Relaxed structures: InOBr on MoTe2

In the stack, the two sheets are strained by up to about 3% to share a cell.

The stack (Br12In12Mo8O12Te16), relaxed in r2SCAN+rVV10:
60
Lattice="7.176 0 0 3.588 12.2257 0 0 0 27.1889" pbc="T T F"
Te 3.588 2.04 7.008
Te 7.176 2.04 7.008
Te 1.794 5.096 7.005
Te 5.382 5.096 7.005
Te 3.588 8.153 7.005
Te 7.176 8.153 7.005
Te 5.382 11.21 7.007
Te 8.97 11.21 7.007
Mo 1.794 3.05 8.798
Mo 5.382 3.05 8.798
Mo 3.587 6.109 8.792
Mo 7.175 6.109 8.792
Mo 5.383 9.163 8.795
Mo 8.971 9.163 8.795
Mo 3.587 12.221 8.797
Mo 7.175 12.221 8.797
Te 3.589 2.041 10.593
Te 7.177 2.041 10.593
Te 1.791 5.101 10.579
Te 5.379 5.101 10.579
Te 3.59 8.153 10.585
Te 7.178 8.153 10.585
Te 5.38 11.205 10.584
Te 8.968 11.205 10.584
Br 2.106 0.174 14.27
Br 5.694 0.174 14.27
Br 2.107 4.241 14.272
Br 5.695 4.241 14.272
Br 5.688 8.321 14.264
Br 9.276 8.321 14.264
In 0.309 0.171 16.239
In 3.897 0.171 16.239
In 3.898 4.244 16.24
In 7.486 4.244 16.24
In 3.899 8.321 16.237
In 7.487 8.321 16.237
O 3.899 2.207 16.896
O 7.487 2.207 16.896
O 3.898 6.283 16.895
O 7.486 6.283 16.895
O 3.898 10.359 16.895
O 7.486 10.359 16.895
O 2.104 0.17 17.575
O 5.692 0.17 17.575
O 2.104 4.245 17.576
O 5.692 4.245 17.576
O 5.693 8.321 17.574
O 9.281 8.321 17.574
In 2.105 2.207 18.233
In 5.693 2.207 18.233
In 2.105 6.283 18.233
In 5.693 6.283 18.233
In 5.692 10.358 18.233
In 9.28 10.358 18.233
Br 3.898 2.207 20.198
Br 7.486 2.207 20.198
Br 3.898 6.283 20.199
Br 7.486 6.283 20.199
Br 3.898 10.358 20.198
Br 7.486 10.358 20.198
